Relaxed point defects in CuHg2BSe4 (I-4)

Each is one defect in a periodic cell, named by the atoms that it adds and removes. Nearby atoms may have rearranged, and its site needn't be the most stable one. Unless it was free, the lattice is the bulk crystal's, which may come from another functional.

One interstitial Ga atom (B6Cu6GaHg12Se24, charge +3), loosely relaxed in r2SCAN:
49
Lattice="2.8876 -8.6629 -5.3832 2.8876 8.6629 -5.3832 8.6629 -2.8876 5.3832" pbc="T T T"
Cu 5.784 -0.016 -10.693
Hg 6.174 -3.107 -8.14
B 8.609 -0.124 -8.03
Se 4.059 -1.228 -6.877
Se 7.548 1.241 -6.895
Se 3.959 4.519 -6.85
Se 9.688 -1.419 -6.824
Cu 8.612 2.83 -5.466
Cu 8.625 -2.992 -5.366
Hg 5.67 -5.878 -5.323
Cu 2.904 3.034 -5.349
Hg 11.225 -0.142 -5.138
Hg 5.956 0.088 -5.147
Se 4.471 7.516 -3.954
Se 7.04 -7.804 -3.942
Se 4.542 -3.929 -3.937
Se 7.134 -1.865 -3.896
Se 12.9 -1.748 -3.948
Se 4.43 1.849 -3.941
Se 10.224 1.904 -3.934
Se 7.036 3.886 -3.931
Se 10.336 -3.976 -3.832
Hg 2.879 -5.665 -2.762
Hg 2.859 -0.012 -2.79
Ga 11.372 -5.789 -2.721
B 5.761 -2.808 -2.659
B 11.637 -2.768 -2.677
Hg 8.692 0.012 -2.68
B 5.759 2.829 -2.668
Hg 7.613 -5.895 -2.44
Se 10.606 4.298 -1.554
Se 4.673 -1.511 -1.493
Se 10.561 -1.481 -1.458
Se 10.391 -7.537 -1.435
Se 1.095 1.488 -1.44
Se 6.801 1.502 -1.438
Se 4.747 3.985 -1.305
Se 6.749 -3.904 -1.198
Hg 8.61 3.093 -0.615
Cu 11.611 -5.855 -0.128
Hg 2.962 -2.924 -0.062
Hg 8.97 -2.869 0.043
Cu 5.847 -0.119 0.058
Se 10.052 -4.804 1.391
Se 7.465 -1.155 1.428
Se 9.848 1.156 1.546
Hg 5.734 -2.866 2.515
B 8.716 -5.758 2.666
B 8.677 -0.123 2.773

One interstitial Ga atom (B6Cu6GaHg12Se24, charge +1), loosely relaxed in r2SCAN:
49
Lattice="2.8876 -8.6629 -5.3832 2.8876 8.6629 -5.3832 8.6629 -2.8876 5.3832" pbc="T T T"
Se 7.345 -0.888 -9.361
Hg 5.855 -2.736 -8.137
Se 3.943 -1.233 -6.864
Se 9.7 -1.133 -6.934
Se 7.555 1.37 -6.784
Se 4.003 4.426 -6.769
Hg 5.736 -5.593 -5.495
Cu 8.691 -2.788 -5.466
Cu 2.926 -2.812 -5.37
Hg 5.693 0.044 -5.341
Se 6.692 3.629 -4.2
Se 10.251 -3.819 -3.974
Se 7.056 -1.804 -3.972
Se 7.004 -7.414 -3.911
Se 4.47 -3.899 -3.913
Se 12.828 -1.747 -3.918
Se 10.254 1.757 -3.856
Se 4.266 1.698 -3.82
Hg 8.914 4.724 -3.143
B 5.709 -8.493 -2.678
Hg 8.734 -5.627 -2.694
B 5.779 -2.847 -2.685
B 11.547 -2.806 -2.672
Hg 2.635 -0.014 -2.731
B 5.622 2.796 -2.679
Hg 2.909 -5.733 -2.639
Hg 8.623 -0.08 -2.647
B 11.59 2.78 -2.606
Se 10.483 -7.234 -1.452
Se 6.837 -4.145 -1.454
Se 4.678 -1.56 -1.491
Se 6.766 1.586 -1.457
Se 4.738 4.232 -1.491
Se 10.465 -1.584 -1.394
Se 0.993 1.739 -1.427
Se 10.58 4.026 -1.322
Cu 11.456 -11.456 -0.054
Hg 8.71 -8.638 -0.04
Cu 5.614 0.066 0.036
Cu 5.882 -5.759 0.055
Hg 8.635 -2.922 0.067
Hg 2.863 -2.782 0.069
Cu 11.515 0.012 0.063
Hg 8.5 2.881 0.082
Se 7.608 -0.76 1.311
Se 9.91 -4.797 1.472
Se 10.054 1.251 1.501
Ga 5.296 -1.622 1.772
B 8.744 0.221 2.719

One interstitial Ga atom (B6Cu6GaHg12Se24, charge +2, atomic moments summing to 0.7 μB), loosely relaxed in r2SCAN:
49
Lattice="2.8876 -8.6629 -5.3832 2.8876 8.6629 -5.3832 8.6629 -2.8876 5.3832" pbc="T T T"
Se 7.33 -0.92 -9.338
Hg 5.817 -2.757 -8.079
Se 3.933 -1.228 -6.857
Se 9.7 -1.142 -6.931
Se 7.56 1.359 -6.784
Se 4 4.443 -6.784
Hg 5.731 -5.588 -5.479
Cu 8.694 -2.789 -5.455
Cu 2.924 -2.824 -5.384
Hg 5.696 0.042 -5.355
Cu 2.863 2.907 -5.336
Se 6.693 3.668 -4.213
Se 10.251 -3.831 -3.974
Se 7.059 -1.794 -3.979
Se 7.004 -7.423 -3.912
Se 4.461 -3.891 -3.906
Se 12.829 -1.747 -3.911
Se 10.267 1.767 -3.869
Se 4.299 1.734 -3.837
Hg 8.853 4.668 -3.109
B 5.702 -8.5 -2.689
Hg 2.913 -5.74 -2.658
Hg 8.725 -5.634 -2.701
B 5.79 -2.845 -2.69
B 11.537 -2.8 -2.677
Hg 8.617 -0.056 -2.66
Hg 2.653 0.007 -2.683
B 5.631 2.819 -2.666
B 11.599 2.804 -2.628
Se 10.482 -7.251 -1.458
Se 6.833 -4.148 -1.451
Se 4.692 -1.552 -1.489
Se 6.773 1.6 -1.454
Se 4.727 4.243 -1.482
Se 10.462 -1.562 -1.41
Se 0.998 1.721 -1.408
Se 10.579 4.058 -1.348
Cu 11.469 -11.463 -0.02
Hg 8.729 -8.634 -0.037
Hg 8.689 -2.962 0.012
Hg 2.828 -2.733 0.01
Cu 5.62 0.069 0.035
Cu 5.88 -5.771 0.051
Hg 8.524 2.874 0.09
Se 7.585 -0.83 1.315
Se 9.951 -4.777 1.48
Se 10.031 1.2 1.493
Ga 5.283 -1.567 1.813
B 8.726 0.18 2.725

One interstitial Ga atom (B6Cu6GaHg12Se24, charge +3), loosely relaxed in HSE06:
49
Lattice="2.8876 -8.6629 -5.3832 2.8876 8.6629 -5.3832 8.6629 -2.8876 5.3832" pbc="T T T"
Cu 5.772 -0.013 -10.686
Hg 6.18 -3.108 -8.159
B 8.601 -0.121 -8.028
Se 4.051 -1.206 -6.878
Se 7.543 1.236 -6.9
Se 3.972 4.538 -6.864
Se 9.699 -1.399 -6.84
Cu 2.965 -2.971 -5.461
Cu 8.604 -2.988 -5.387
Cu 8.591 2.84 -5.443
Cu 2.931 3.024 -5.369
Hg 5.665 -5.886 -5.345
Hg 5.967 0.08 -5.163
Hg 11.224 -0.137 -5.15
Se 4.484 7.513 -3.953
Se 7.001 -7.794 -3.943
Se 4.56 -3.964 -3.914
Se 7.118 -1.858 -3.886
Se 12.882 -1.732 -3.931
Se 4.454 1.825 -3.937
Se 10.23 1.892 -3.919
Se 7.025 3.919 -3.916
Se 10.362 -3.957 -3.847
Hg 2.862 -5.683 -2.753
Hg 2.866 -0.021 -2.771
Ga 11.4 -5.783 -2.703
B 5.762 -2.818 -2.659
B 11.629 -2.764 -2.674
Hg 8.687 -0.001 -2.677
B 5.762 2.83 -2.681
Hg 7.607 -5.883 -2.469
Se 10.591 4.281 -1.56
Se 4.68 -1.532 -1.49
Se 10.542 -1.499 -1.46
Se 1.097 1.491 -1.451
Se 6.811 1.524 -1.454
Se 10.406 -7.548 -1.43
Se 4.727 3.966 -1.331
Se 6.755 -3.905 -1.208
Hg 8.611 3.081 -0.597
Hg 2.957 -2.924 -0.072
Hg 8.947 -2.877 0.042
Cu 5.851 -0.108 0.065
Se 10.039 -4.784 1.406
Se 7.483 -1.155 1.439
Se 9.849 1.155 1.552
Hg 5.745 -2.856 2.524
B 8.713 -5.755 2.66
B 8.686 -0.119 2.771

One interstitial Ga atom (B6Cu6GaHg12Se24, charge +2, atomic moments summing to 0.7 μB), relaxed in HSE06:
49
Lattice="2.8876 -8.6629 -5.3832 2.8876 8.6629 -5.3832 8.6629 -2.8876 5.3832" pbc="T T T"
Se 7.342 -0.951 -9.324
Hg 5.802 -2.756 -8.082
Se 3.946 -1.218 -6.856
Se 9.702 -1.103 -6.908
Se 7.51 1.336 -6.802
Se 4.001 4.465 -6.801
Hg 5.74 -5.592 -5.473
Cu 2.916 -2.837 -5.376
Cu 8.688 -2.82 -5.448
Hg 5.697 0.021 -5.34
Cu 2.871 2.9 -5.341
Se 6.684 3.74 -4.198
Se 10.268 -3.856 -3.958
Se 7.043 -1.788 -3.954
Se 6.992 -7.445 -3.912
Se 4.485 -3.909 -3.891
Se 12.816 -1.746 -3.902
Se 10.272 1.771 -3.87
Se 4.343 1.718 -3.846
Hg 8.763 4.623 -3.02
B 5.685 -8.506 -2.686
Hg 2.907 -5.733 -2.669
Hg 8.69 -5.634 -2.714
B 5.791 -2.85 -2.678
B 11.541 -2.816 -2.675
Hg 8.621 -0.053 -2.687
Hg 2.683 0.024 -2.682
B 5.634 2.825 -2.678
B 11.594 2.814 -2.641
Se 10.451 -7.265 -1.477
Se 4.694 -1.563 -1.479
Se 6.814 1.636 -1.483
Se 4.706 4.227 -1.499
Se 6.836 -4.144 -1.449
Se 10.452 -1.578 -1.428
Se 1.017 1.741 -1.416
Se 10.572 4.061 -1.365
Hg 8.723 -3.003 -0.051
Hg 2.802 -2.708 -0.052
Cu 11.479 -11.453 -0.021
Hg 8.747 -8.612 0.002
Cu 5.846 -5.807 0.021
Cu 5.675 0.099 -0.003
Hg 8.546 2.866 0.108
Se 7.616 -0.877 1.331
Se 9.941 -4.745 1.498
Se 10.012 1.205 1.497
Ga 5.313 -1.491 1.868
B 8.722 0.187 2.732

One interstitial Ga atom (B6Cu6GaHg12Se24, charge +1), loosely relaxed in HSE06:
49
Lattice="2.8876 -8.6629 -5.3832 2.8876 8.6629 -5.3832 8.6629 -2.8876 5.3832" pbc="T T T"
Se 7.376 -0.923 -9.359
Hg 5.844 -2.724 -8.136
Se 3.952 -1.221 -6.87
Se 9.694 -1.079 -6.915
Se 7.525 1.358 -6.801
Se 4.012 4.445 -6.788
Hg 5.741 -5.606 -5.48
Cu 8.69 -2.796 -5.464
Cu 2.929 -2.808 -5.364
Hg 5.689 0.036 -5.34
Se 6.685 3.624 -4.202
Se 10.262 -3.843 -3.961
Se 7.034 -1.793 -3.951
Se 6.998 -7.422 -3.91
Se 4.491 -3.907 -3.895
Se 12.818 -1.747 -3.906
Se 10.269 1.748 -3.858
Se 4.295 1.689 -3.821
Hg 8.857 4.688 -3.116
B 5.698 -8.485 -2.687
Hg 8.706 -5.631 -2.699
B 5.777 -2.845 -2.666
B 11.543 -2.814 -2.674
Hg 8.624 -0.078 -2.665
Hg 2.642 -0.013 -2.714
B 5.624 2.798 -2.683
Hg 2.905 -5.731 -2.644
B 11.589 2.779 -2.62
Se 10.465 -7.234 -1.459
Se 4.671 -1.578 -1.463
Se 6.792 1.603 -1.477
Se 4.713 4.221 -1.506
Se 6.845 -4.133 -1.444
Se 10.451 -1.597 -1.407
Se 1.004 1.761 -1.431
Se 10.564 4 -1.344
Cu 11.456 -11.465 -0.057
Hg 8.724 -8.632 -0.02
Cu 5.877 -5.793 0.028
Cu 5.64 0.095 0.005
Hg 8.636 -2.912 0.051
Hg 2.868 -2.81 0.053
Cu 11.519 0.013 0.056
Hg 8.515 2.872 0.079
Se 7.636 -0.743 1.303
Se 9.892 -4.766 1.481
Se 10.041 1.265 1.509
Ga 5.334 -1.588 1.811
B 8.743 0.236 2.724
